Relaxed surfaces of In2ScF7 (Cm)

Miller indices refer to the conventional cell with roughly a = 12.6 Å, b = 8.2 Å, c = 6.3 Å, beta = 117.3°. A slab's termination, or an adsorbate's site, needn't be the most stable one. Unless it was free, the lattice is the bulk crystal's, which may come from another functional.

A (201) slab (56 F, 16 In and 8 Sc atoms), relaxed in r2SCAN with the first 32 atoms held:
80
Lattice="8.1174 0 0 -4.0587 10.9122 0 0 0 27.3251" pbc="T T F"
F 4.059 2.432 11.781
In 4.059 5.55 11.925
F 4.059 9.106 11.881
In 2.026 2.101 12
In 6.091 2.101 12
Sc -2.029 8.883 12.01
Sc 2.029 8.883 12.01
F -1.749 10.907 12.004
F 1.749 10.907 12.004
In 0 5.442 12.075
F 0 1.734 12.198
F 0 8.616 12.18
F -2.189 7.121 13.213
F 2.189 7.121 13.213
F 1.628 3.839 13.285
F 6.49 3.839 13.285
F -2.224 9.364 14.04
F 2.224 9.364 14.04
F 2.435 1.727 14.063
F 5.683 1.727 14.063
F 0 7.907 15.076
In 4.059 0.112 15.22
F 4.059 3.668 15.176
Sc 2.029 3.445 15.305
Sc 6.089 3.445 15.305
F -1.749 5.469 15.299
F 1.749 5.469 15.299
In -2.033 7.575 15.295
In 2.033 7.575 15.295
In 0 0.004 15.37
F 0 3.178 15.475
F 4.059 7.208 15.493
F -1.458 8.656 7.243
F 1.458 8.656 7.243
F 1.575 2.39 7.291
F 6.542 2.39 7.291
In 0 0.676 7.709
In 0 10.392 7.835
F 2.236 5.469 8.307
F 5.881 5.469 8.307
F 4.059 7.755 8.446
F 4.059 3.357 8.743
Sc 2.015 3.503 8.823
Sc 6.103 3.503 8.823
In -2.013 7.497 8.795
In 2.013 7.497 8.795
F 0 3.823 8.976
F 0 6.997 9.156
F 1.81 1.743 9.892
F 6.307 1.743 9.892
F -1.703 9.259 9.962
F 1.703 9.259 9.962
F 2.021 4.002 10.803
F 6.096 4.002 10.803
F -2.434 7.081 10.793
F 2.434 7.081 10.793
F 1.941 1.571 16.453
F 6.176 1.571 16.453
F -2.402 9.387 16.541
F 2.402 9.387 16.541
F 2.244 3.834 17.355
F 5.874 3.834 17.355
F -1.674 7.228 17.397
F 1.674 7.228 17.397
F 4.059 1.558 18.219
F 0 9.341 18.23
In 2.051 2.039 18.483
In 6.067 2.039 18.483
Sc -2.018 8.956 18.505
Sc 2.018 8.956 18.505
F 0 2.249 18.719
F 4.059 8.73 18.727
F 1.816 0.012 18.992
F 6.302 0.012 18.992
In 0 6.074 19.308
In 4.059 4.878 19.816
F -1.522 7.818 19.983
F 1.522 7.818 19.983
F 2.56 3.141 20.102
F 5.557 3.141 20.102

A (010) slab (42 F, 12 In and 6 Sc atoms), relaxed in r2SCAN with the first 28 atoms held:
60
Lattice="6.3584 0 0 -0.4097 11.3096 0 0 0 27.0778" pbc="T T F"
F 3.9 0.95 11.349
F 2 10.39 11.315
Sc 1.769 1.065 11.51
In 1.206 4.589 11.513
Sc 4.743 6.72 11.509
In 4.18 10.244 11.506
F 5.384 4.735 11.704
F 0.516 6.605 11.67
F 0.035 0.022 11.79
F 0.386 2.589 11.911
F 5.57 8.673 11.915
F 2.086 1.059 13.539
In 4.746 2.793 13.539
F 1.623 4.61 13.539
F 4.486 6.715 13.539
In 1.192 8.52 13.539
F 3.784 10.259 13.539
F 0.386 2.589 15.167
F 5.57 8.673 15.163
F 0.035 0.022 15.287
F 5.384 4.735 15.374
F 0.516 6.605 15.408
Sc 1.769 1.065 15.567
In 1.206 4.589 15.565
Sc 4.743 6.72 15.569
In 4.18 10.244 15.572
F 3.9 0.95 15.728
F 2 10.39 15.762
In 5.396 5.206 7.291
In 3.711 9.991 7.38
F 1.718 3.196 7.498
F 3.171 6.024 7.488
F 3.79 0.959 7.781
F 1.935 8.571 8.511
Sc 2.91 2.423 8.672
F 4.393 3.712 8.711
In 2.587 6.848 9.229
F 1.614 1.096 9.525
F 1.158 5.32 9.493
F 4.746 6.667 9.499
F 4.45 10.057 9.501
F 2.509 3.078 10.744
F 3.241 8.061 11.023
F 3.018 5.64 11.18
F 3.018 5.64 15.898
F 3.241 8.061 16.054
F 2.509 3.078 16.334
F 1.614 1.096 17.553
F 1.158 5.32 17.584
F 4.746 6.667 17.579
F 4.45 10.057 17.577
In 2.587 6.848 17.849
Sc 2.91 2.423 18.406
F 4.393 3.712 18.367
F 1.935 8.571 18.567
F 3.79 0.959 19.296
F 1.718 3.196 19.58
F 3.171 6.024 19.589
In 3.711 9.991 19.698
In 5.396 5.206 19.787

A (100) slab (28 F, 8 In and 4 Sc atoms), relaxed in r2SCAN with the first 18 atoms held:
40
Lattice="6.3584 0 0 0 8.1174 0 0 0 26.1373" pbc="T T F"
F 3.9 2.189 11.189
F 3.9 5.928 11.189
F 2.086 0 11.298
Sc 1.769 2.029 11.305
F 1.511 4.059 11.299
Sc 1.769 6.089 11.305
F 0.386 1.628 12.828
F 0.386 6.49 12.828
In 4.746 0 13.032
In 4.576 4.059 13.105
F 2.595 2.435 13.257
F 2.595 5.683 13.257
F 1.623 0 14.849
In 1.206 2.026 14.828
F 0.809 4.059 14.843
In 1.206 6.091 14.828
F 5.384 1.835 14.974
F 5.384 6.282 14.974
In 0.719 0 7.194
F 5.366 1.523 7.435
F 5.366 6.594 7.435
F 4.673 4.059 8.893
F 2.462 2.018 9.248
In 4.56 2.02 9.224
F 2.462 6.099 9.248
In 4.56 6.097 9.224
F 4.52 0 9.647
F 0.076 1.947 10.199
F 0.076 6.171 10.199
F 2.958 2.224 15.997
F 2.958 5.893 15.997
F 4.906 4.059 16.642
F 0.452 1.997 16.914
Sc 4.777 2.039 16.911
F 0.452 6.121 16.914
Sc 4.777 6.078 16.911
F 4.649 0 17.098
F 4.042 2.485 18.672
F 4.042 5.633 18.672
In 2.361 4.059 18.966

A (001) slab (28 F, 8 In and 4 Sc atoms), relaxed in r2SCAN with the first 18 atoms held:
40
Lattice="7.5695 0 0 -3.217 6.8519 0 0 0 25.9709" pbc="T T F"
F 6.06 0.959 11.022
F 1.25 1.13 11.07
F 3.861 5.24 11.07
Sc -0.315 2.605 11.248
Sc 1.86 6.03 11.248
F 0.892 4.242 11.531
F 3.95 0.125 12.738
F 5.918 3.223 12.738
In -2.173 6.189 12.893
In 3.233 2.755 13.077
F 0.35 1.992 13.187
F 2.698 5.689 13.187
F 0.144 4.717 14.378
In -0.801 2.909 14.736
In 1.379 6.341 14.736
F 2.993 0.979 14.941
F 4.738 3.727 14.941
F 5.861 1.085 15.096
In -0.05 4.84 7.234
F 2.779 0.324 7.424
F 5.241 4.198 7.424
F -2.626 6.476 8.863
In 2.059 1.072 9.153
F 0.527 2.534 9.249
In 4.257 4.533 9.153
F 2.283 5.298 9.249
F 3.417 2.638 9.324
F -1.587 3.788 10.166
F 0.249 6.678 10.166
F 0.841 2.21 15.893
F 2.709 5.151 15.893
F -2.284 6.259 16.659
Sc 2.21 0.996 16.826
F -1.288 3.634 16.777
Sc 4.39 4.428 16.826
F 0.515 6.473 16.777
F 3.461 2.61 17.01
F 1.644 1.583 18.59
F 3.618 4.691 18.59
In 1.335 3.96 18.802
